Relaxed structures: P31c Si3N4(10-10) on P4/nmm SnO(001)

2 cells of Si3N4(10-10) on 6 of SnO(001), with [1-210] along [100]; the film is strained by +1.5% and −1.9% in the plane and +0.2% along its normal. The learned potential PET-MAD placed the film on the substrate, for up to three pairs of terminations. DFT then relaxed up to 6 Å on each side of the interface, with the rest of the substrate held and the rest of the film rigid, and the same atoms of each slab alone.

The strained slab of P31c Si3N4(10-10) alone (96 N and 72 Si atoms), relaxed in r2SCAN+rVV10:
168
Lattice="7.5945 0 0 0 11.3917 0 0 0 32" pbc="T T F"
Si 5.291 4.804 6.552
Si 5.291 10.5 6.552
N 5.564 0.753 6.675
N 5.564 6.448 6.675
N 0.715 1.384 6.798
N 0.715 7.08 6.798
N 6.145 3.485 7.011
N 6.145 9.181 7.011
Si 6.813 1.837 7.144
N 3.678 4.912 7.061
Si 6.813 7.533 7.144
N 3.678 10.608 7.061
N 3.136 2.135 7.41
N 3.136 7.831 7.41
Si 4.089 0.828 7.656
Si 4.089 6.524 7.656
Si 1.535 1.85 8.165
Si 3.249 3.644 8.156
Si 1.535 7.546 8.165
Si 3.249 9.34 8.156
Si 6.107 3.612 8.831
Si 6.107 9.307 8.831
N 1.698 3.542 8.856
N 1.698 9.237 8.856
N 6.818 2.075 8.971
N 6.818 7.771 8.971
N 4.525 0.739 9.324
N 4.497 3.656 9.349
N 6.92 5.006 9.324
N 4.525 6.435 9.324
N 4.497 9.352 9.349
N 6.92 10.702 9.324
N 1.812 0.626 9.453
N 1.812 6.322 9.453
Si 0.984 4.808 9.772
Si 0.984 10.504 9.772
Si 6.143 0.764 9.851
Si 6.143 6.46 9.851
Si 3.232 0.779 10.428
Si 3.232 6.475 10.428
Si 4.186 3.639 11.015
Si 4.186 9.335 11.015
N 3.308 2.197 11.422
N 3.344 5.068 11.443
N 3.308 7.893 11.422
N 3.344 10.764 11.443
N 0.753 4.538 11.493
N 0.753 10.234 11.493
N 6.23 0.717 11.583
N 6.23 6.413 11.583
N 5.673 3.533 11.903
N 5.673 9.229 11.903
Si 6.779 4.844 12.174
Si 6.779 10.54 12.174
Si 2.074 4.84 12.573
Si 2.074 10.535 12.573
Si 5.87 1.99 12.708
Si 5.87 7.686 12.708
Si 2.981 1.994 13.107
Si 2.981 7.69 13.107
N 1.871 0.686 13.379
N 1.871 6.382 13.379
N 2.401 3.543 13.688
N 2.401 9.239 13.688
N 4.543 1.661 13.76
N 4.543 7.357 13.76
N 7.128 2.212 13.883
N 7.13 5.054 13.866
N 7.128 7.908 13.883
N 7.13 10.75 13.866
Si 0.414 0.796 14.307
Si 0.414 6.491 14.307
Si 7.038 3.648 14.861
Si 7.038 9.344 14.861
Si 4.759 1.979 15.448
Si 2.339 3.652 15.422
Si 4.759 7.674 15.448
Si 2.339 9.348 15.422
N 5.532 3.529 15.698
N 5.532 9.225 15.698
N 0.725 0.8 16.003
N 3.131 2.207 15.982
N 0.726 3.648 16.002
N 3.131 5.054 16.023
N 0.725 6.496 16.003
N 3.131 7.903 15.982
N 0.726 9.344 16.002
N 3.131 10.75 16.023
N 5.533 0.682 16.31
N 5.533 6.378 16.31
Si 2.338 0.805 16.581
Si 4.759 4.829 16.556
Si 2.338 6.501 16.581
Si 4.759 10.525 16.556
Si 7.039 0.802 17.146
Si 7.039 6.497 17.146
Si 0.417 3.644 17.698
Si 0.417 9.339 17.698
N 7.128 2.21 18.139
N 7.13 5.06 18.122
N 7.128 7.906 18.139
N 7.13 10.755 18.122
N 4.544 4.51 18.244
N 4.544 10.206 18.244
N 2.4 0.695 18.315
N 2.4 6.391 18.315
N 1.876 3.533 18.626
N 1.876 9.229 18.626
Si 2.982 4.844 18.897
Si 2.982 10.54 18.897
Si 5.871 4.84 19.296
Si 5.871 10.535 19.296
Si 2.073 1.99 19.431
Si 2.073 7.686 19.431
Si 6.778 1.994 19.83
Si 6.778 7.69 19.83
N 5.668 0.686 20.102
N 5.668 6.382 20.102
N 6.198 3.543 20.411
N 6.198 9.239 20.411
N 0.746 1.661 20.483
N 0.746 7.357 20.483
N 3.339 2.214 20.556
N 3.304 5.043 20.581
N 3.339 7.91 20.556
N 3.304 10.739 20.581
Si 4.183 0.789 20.984
Si 4.183 6.484 20.984
Si 3.227 3.622 21.564
Si 3.227 9.318 21.564
Si 6.133 3.603 22.14
Si 6.133 9.299 22.14
Si 0.977 1.948 22.21
Si 0.977 7.643 22.21
N 1.798 3.468 22.522
N 1.798 9.164 22.522
N 4.489 0.804 22.65
N 6.912 2.147 22.664
N 4.516 3.578 22.67
N 4.489 6.5 22.65
N 6.912 7.843 22.664
N 4.516 9.274 22.67
N 6.81 4.914 23.009
N 6.81 10.61 23.009
N 1.685 0.685 23.137
N 1.685 6.38 23.137
Si 6.102 0.746 23.151
Si 6.102 6.441 23.151
Si 3.235 0.786 23.834
Si 1.526 4.684 23.822
Si 3.235 6.481 23.834
Si 1.526 10.38 23.822
Si 4.071 3.665 24.331
Si 4.071 9.361 24.331
N 3.125 4.974 24.579
N 3.125 10.67 24.579
Si 6.802 4.665 24.844
Si 6.802 10.361 24.844
N 3.657 2.052 24.936
N 3.657 7.748 24.936
N 6.129 0.624 24.971
N 6.129 6.319 24.971
N 0.698 4.197 25.174
N 0.698 9.892 25.174
N 5.545 3.591 25.312
N 5.545 9.287 25.312
Si 5.27 1.943 25.434
Si 5.27 7.638 25.434

The interface (96 N, 60 O, 72 Si and 60 Sn atoms), relaxed in r2SCAN+rVV10:
288
Lattice="7.5945 0 0 0 11.3917 0 0 0 57.6" pbc="T T F"
Sn 3.792 1.901 7.131
Sn 7.59 1.901 7.131
Sn 3.792 5.698 7.131
Sn 7.59 5.698 7.131
Sn 3.792 9.496 7.131
Sn 7.59 9.496 7.131
O 3.792 0.003 8.293
O 7.589 0.003 8.293
O 1.893 1.902 8.293
O 5.69 1.902 8.293
O 3.792 3.801 8.293
O 7.589 3.801 8.293
O 1.893 5.699 8.293
O 5.69 5.699 8.293
O 3.792 7.598 8.293
O 7.589 7.598 8.293
O 1.893 9.496 8.293
O 5.69 9.496 8.293
Sn 1.894 0.003 9.445
Sn 5.692 0.003 9.445
Sn 1.894 3.8 9.445
Sn 5.692 3.8 9.445
Sn 1.894 7.598 9.445
Sn 5.692 7.598 9.445
Sn 0 1.899 12.036
Sn 3.797 1.899 12.036
Sn 0 5.696 12.036
Sn 3.797 5.696 12.036
Sn 0 9.493 12.036
Sn 3.797 9.493 12.036
O 0 0 13.188
O 3.797 0 13.188
O 1.899 1.899 13.188
O 5.696 1.899 13.188
O 0 3.797 13.188
O 3.797 3.797 13.188
O 1.899 5.696 13.188
O 5.696 5.696 13.188
O 0 7.594 13.188
O 3.797 7.594 13.188
O 1.899 9.493 13.188
O 5.696 9.493 13.188
Sn 1.899 0 14.34
Sn 5.696 0 14.34
Sn 1.899 3.797 14.34
Sn 5.696 3.797 14.34
Sn 1.899 7.594 14.34
Sn 5.696 7.594 14.34
Sn 0 1.899 16.807
Sn 3.797 1.899 16.807
Sn 0 5.696 16.807
Sn 3.797 5.696 16.807
Sn 0 9.493 16.807
Sn 3.797 9.493 16.807
O 0 0 17.959
O 3.797 0 17.959
O 1.899 1.899 17.959
O 5.696 1.899 17.959
O 0 3.797 17.959
O 3.797 3.797 17.959
O 1.899 5.696 17.959
O 5.696 5.696 17.959
O 0 7.594 17.959
O 3.797 7.594 17.959
O 1.899 9.493 17.959
O 5.696 9.493 17.959
Sn 1.899 0 19.11
Sn 5.696 0 19.11
Sn 1.899 3.797 19.11
Sn 5.696 3.797 19.11
Sn 1.899 7.594 19.11
Sn 5.696 7.594 19.11
Sn 0 1.899 21.578
Sn 3.797 1.899 21.578
Sn 0 5.696 21.578
Sn 3.797 5.696 21.578
Sn 0 9.493 21.578
Sn 3.797 9.493 21.578
O 0 0 22.73
O 3.797 0 22.73
O 1.899 1.899 22.73
O 5.696 1.899 22.73
O 0 3.797 22.73
O 3.797 3.797 22.73
O 1.899 5.696 22.73
O 5.696 5.696 22.73
O 0 7.594 22.73
O 3.797 7.594 22.73
O 1.899 9.493 22.73
O 5.696 9.493 22.73
Sn 1.899 0 23.881
Sn 5.696 0 23.881
Sn 1.899 3.797 23.881
Sn 5.696 3.797 23.881
Sn 1.899 7.594 23.881
Sn 5.696 7.594 23.881
Sn 7.502 9.557 26.212
Sn 3.843 9.553 26.346
Sn 0.027 5.447 26.636
Sn 0.004 1.919 26.668
Sn 3.904 1.975 26.728
Sn 3.625 5.515 26.662
O 3.953 7.614 27.273
O 7.389 7.62 27.333
O 0.309 11.276 27.258
O 1.937 9.278 27.49
O 5.786 1.463 27.619
O 5.744 9.643 27.632
O 1.809 6.051 27.65
O 3.745 11.298 27.694
O 1.897 1.82 27.848
O 3.608 3.784 27.927
O 5.757 5.607 27.981
O 0.162 3.813 28.079
Sn 5.614 7.662 28.279
Sn 1.89 11.161 28.509
Sn 1.412 7.763 28.795
Sn 5.533 0.04 29.14
Sn 2.005 3.506 29.187
Sn 6.346 4.481 29.703
N 7.404 0.774 30.103
N 5.027 1.892 30.187
N 0.115 6.065 30.204
N 2.728 7.016 30.26
N 5.481 7.778 30.28
N 2.261 1.995 30.664
Si 1.722 5.656 30.739
Si 1.347 0.575 30.787
Si 6.62 2.125 30.786
Si 7.118 7.604 30.782
Si 4.039 7.548 31.231
Si 3.823 1.953 31.335
Si 4.855 10.472 31.744
Si 4.957 4.795 31.891
N 3.957 9.014 32.192
N 3.964 0.473 32.272
N 4.039 3.372 32.323
N 1.522 5.565 32.448
N 4.149 6.233 32.372
N 1.336 11.348 32.383
N 6.852 1.884 32.518
N 7.079 7.555 32.509
N 6.317 10.356 32.721
N 6.414 4.687 32.849
Si 7.377 0.306 33.063
Si 7.558 5.959 33.088
Si 2.708 0.264 33.431
Si 2.841 5.986 33.481
Si 6.561 3.148 33.643
Si 6.58 8.842 33.581
Si 3.664 8.839 33.927
Si 3.668 3.13 34
N 2.547 1.815 34.247
N 2.574 7.527 34.256
N 3.116 4.684 34.591
N 5.229 8.525 34.611
N 3.054 10.367 34.551
N 0.194 0.497 34.749
N 5.223 2.8 34.662
N 0.23 3.35 34.8
N 0.255 6.193 34.772
N 0.228 9.06 34.77
Si 1.1 1.926 35.194
Si 1.118 7.641 35.191
Si 0.14 4.789 35.761
Si 0.135 10.486 35.751
Si 5.452 3.115 36.334
Si 3.033 4.789 36.307
Si 5.452 8.811 36.334
Si 3.033 10.485 36.307
N 6.225 4.666 36.584
N 6.225 10.362 36.584
N 3.824 0.495 36.908
N 1.418 1.937 36.889
N 3.824 3.344 36.867
N 1.42 4.784 36.888
N 3.824 6.191 36.908
N 1.418 7.633 36.889
N 3.824 9.04 36.867
N 1.42 10.48 36.888
N 6.227 1.819 37.195
N 6.227 7.515 37.195
Si 5.453 0.27 37.442
Si 5.453 5.965 37.442
Si 3.032 1.942 37.467
Si 3.032 7.638 37.467
Si 0.138 1.938 38.032
Si 0.138 7.634 38.032
Si 1.111 4.78 38.584
Si 1.111 10.476 38.584
N 0.229 0.5 39.008
N 0.228 3.347 39.024
N 0.229 6.196 39.008
N 0.228 9.043 39.024
N 5.238 5.647 39.13
N 5.238 11.343 39.13
N 3.093 1.831 39.2
N 3.093 7.527 39.2
N 2.57 4.669 39.511
N 2.57 10.365 39.511
Si 3.676 0.285 39.783
Si 3.676 5.981 39.783
Si 6.565 0.281 40.182
Si 6.565 5.976 40.182
Si 2.767 3.127 40.317
Si 2.767 8.823 40.317
Si 7.472 3.131 40.716
Si 7.472 8.827 40.716
N 6.362 1.823 40.988
N 6.362 7.519 40.988
N 6.892 4.68 41.296
N 6.892 10.376 41.296
N 1.44 2.798 41.368
N 1.44 8.494 41.368
N 4.027 0.495 41.475
N 4.024 3.349 41.492
N 4.027 6.191 41.475
N 4.024 9.045 41.492
Si 4.905 1.932 41.916
Si 4.905 7.628 41.916
Si 3.934 4.785 42.47
Si 3.934 10.481 42.47
Si 6.83 4.789 43.03
Si 6.83 10.485 43.03
Si 1.655 3.115 43.057
Si 1.655 8.811 43.057
N 2.428 4.666 43.307
N 2.428 10.362 43.307
N 0.027 0.495 43.631
N 5.215 1.937 43.612
N 0.027 3.344 43.59
N 5.217 4.784 43.611
N 0.027 6.191 43.631
N 5.215 7.633 43.612
N 0.027 9.04 43.59
N 5.217 10.48 43.611
N 2.43 1.819 43.918
N 2.43 7.515 43.918
Si 1.656 0.27 44.165
Si 6.829 1.942 44.19
Si 1.656 5.965 44.165
Si 6.829 7.638 44.19
Si 3.935 1.938 44.755
Si 3.935 7.634 44.755
Si 4.927 4.728 45.312
Si 4.927 10.424 45.312
N 4.042 0.472 45.689
N 4.042 6.168 45.689
N 4.021 3.311 45.773
N 1.407 5.665 45.836
N 4.021 9.007 45.773
N 1.407 11.361 45.836
N 6.851 1.85 45.938
N 6.851 7.546 45.938
N 6.387 4.59 46.227
N 6.387 10.286 46.227
Si 7.402 0.271 46.446
Si 7.402 5.967 46.446
Si 2.773 0.281 46.819
Si 2.773 5.976 46.819
Si 6.643 3.105 47.187
Si 6.643 8.801 47.187
Si 3.668 3.122 47.462
Si 3.668 8.818 47.462
N 2.602 1.764 47.724
N 2.602 7.46 47.724
N 3.08 4.705 47.922
N 3.08 10.401 47.922
N 7.556 0.493 48.101
N 7.556 6.189 48.101
N 5.223 2.956 48.235
N 5.223 8.652 48.235
N 0.387 3.269 48.397
N 0.387 8.965 48.397
Si 1.125 1.651 48.647
Si 1.125 7.346 48.647
Si 0.131 4.913 49.29
Si 0.131 10.608 49.29
Si 2.846 4.971 49.6
Si 2.846 10.667 49.6
Si 5.215 3.767 49.789
Si 5.215 9.463 49.789
N 1.526 0.263 49.91
N 1.526 5.959 49.91
N 6.469 4.642 50.31
N 6.469 10.338 50.31
N 3.695 3.902 50.465
N 3.695 9.598 50.465

The strained slab of P31c Si3N4(10-10) alone (96 N and 72 Si atoms), relaxed in r2SCAN+rVV10:
168
Lattice="7.5945 0 0 0 11.3917 0 0 0 33.6" pbc="T T F"
N 7.517 1.059 6.571
N 7.517 6.754 6.57
N 2.704 1.732 6.709
N 2.704 7.428 6.709
N 5.322 3.08 7.145
N 5.322 8.775 7.146
Si 1.429 0.911 7.258
Si 1.429 6.606 7.258
Si 6.648 2.1 7.447
Si 6.648 7.795 7.446
Si 3.933 2.024 7.76
Si 3.933 7.719 7.76
Si 4.922 4.456 8.386
Si 4.922 10.152 8.386
N 4.183 0.38 8.644
N 4.182 6.075 8.643
N 1.427 0.081 8.8
N 1.428 5.776 8.799
N 3.75 3.307 8.941
N 3.75 9.002 8.941
N 6.873 1.814 9.123
N 6.872 7.511 9.123
N 6.408 4.573 9.305
N 6.407 10.269 9.304
Si 7.468 0.235 9.588
Si 7.468 5.932 9.587
Si 2.845 0.223 9.859
Si 2.844 5.919 9.859
Si 6.566 3.092 10.223
Si 6.566 8.788 10.223
Si 3.601 3.086 10.599
Si 3.601 8.782 10.6
N 2.587 1.708 10.818
N 2.587 7.403 10.819
N 3.05 4.668 11.107
N 3.05 10.364 11.107
N 5.201 2.801 11.21
N 5.201 8.496 11.21
N 0.228 0.415 11.276
N 0.228 6.111 11.276
N 0.241 3.278 11.358
N 0.241 8.974 11.359
Si 1.126 1.836 11.736
Si 1.126 7.532 11.736
Si 0.145 4.735 12.304
Si 0.145 10.431 12.304
Si 5.452 3.096 12.884
Si 3.033 4.77 12.857
Si 5.452 8.792 12.884
Si 3.033 10.466 12.857
N 6.225 4.647 13.134
N 6.225 10.343 13.134
N 1.418 1.918 13.439
N 3.824 3.325 13.417
N 1.42 4.765 13.438
N 1.418 7.614 13.439
N 3.824 9.021 13.417
N 1.42 10.461 13.438
N 3.824 0.476 13.458
N 3.824 6.172 13.458
N 6.227 1.8 13.745
N 6.227 7.496 13.745
Si 5.453 0.251 13.992
Si 3.032 1.923 14.017
Si 5.453 5.946 13.992
Si 3.032 7.619 14.017
Si 0.138 1.919 14.582
Si 0.138 7.615 14.582
Si 1.111 4.761 15.133
Si 1.111 10.457 15.133
N 0.229 0.481 15.558
N 0.228 3.328 15.574
N 0.229 6.177 15.558
N 0.228 9.023 15.574
N 5.238 5.628 15.68
N 5.238 11.324 15.68
N 3.093 1.812 15.75
N 3.093 7.508 15.75
N 2.57 4.65 16.061
N 2.57 10.346 16.061
Si 3.676 0.266 16.333
Si 3.676 5.961 16.333
Si 6.565 0.262 16.732
Si 6.565 5.957 16.732
Si 2.767 3.108 16.867
Si 2.767 8.804 16.867
Si 7.471 3.112 17.266
Si 7.471 8.808 17.266
N 6.362 1.804 17.538
N 6.362 7.5 17.538
N 6.892 4.661 17.846
N 6.892 10.357 17.846
N 1.44 2.779 17.918
N 1.44 8.475 17.918
N 4.027 0.476 18.025
N 4.024 3.33 18.041
N 4.027 6.172 18.025
N 4.024 9.026 18.041
Si 4.905 1.913 18.466
Si 4.905 7.609 18.466
Si 3.934 4.766 19.02
Si 3.934 10.462 19.02
Si 1.655 3.096 19.607
Si 6.83 4.77 19.58
Si 1.655 8.792 19.607
Si 6.83 10.466 19.58
N 2.428 4.647 19.857
N 2.428 10.343 19.857
N 0.027 3.325 20.14
N 0.027 9.021 20.14
N 0.027 0.476 20.181
N 5.215 1.918 20.162
N 5.217 4.765 20.161
N 0.027 6.172 20.181
N 5.215 7.614 20.162
N 5.217 10.461 20.161
N 2.429 1.8 20.468
N 2.429 7.496 20.468
Si 1.655 0.251 20.715
Si 6.829 1.923 20.74
Si 1.655 5.946 20.715
Si 6.829 7.619 20.74
Si 3.935 1.919 21.305
Si 3.935 7.615 21.305
Si 4.927 4.709 21.862
Si 4.927 10.404 21.862
N 4.042 0.453 22.238
N 4.042 6.149 22.238
N 4.021 3.292 22.323
N 4.021 8.988 22.323
N 1.406 5.646 22.386
N 1.406 11.342 22.386
N 6.851 1.831 22.488
N 6.851 7.527 22.488
N 6.386 4.571 22.777
N 6.386 10.267 22.777
Si 7.402 0.252 22.996
Si 7.402 5.948 22.996
Si 2.772 0.262 23.369
Si 2.772 5.957 23.369
Si 6.643 3.086 23.737
Si 6.643 8.782 23.737
Si 3.668 3.103 24.012
Si 3.668 8.799 24.012
N 2.602 1.745 24.274
N 2.602 7.441 24.274
N 3.08 4.686 24.472
N 3.08 10.382 24.472
N 7.556 0.474 24.651
N 7.556 6.17 24.651
N 5.223 2.937 24.785
N 5.223 8.633 24.785
N 0.387 3.25 24.947
N 0.387 8.946 24.947
Si 1.125 1.631 25.197
Si 1.125 7.327 25.197
Si 0.131 4.894 25.84
Si 0.131 10.589 25.84
Si 2.846 4.952 26.149
Si 2.846 10.648 26.149
Si 5.215 3.748 26.339
Si 5.215 9.444 26.339
N 1.526 0.244 26.46
N 1.526 5.94 26.46
N 6.468 4.623 26.86
N 6.468 10.319 26.86
N 3.695 3.883 27.014
N 3.695 9.579 27.014
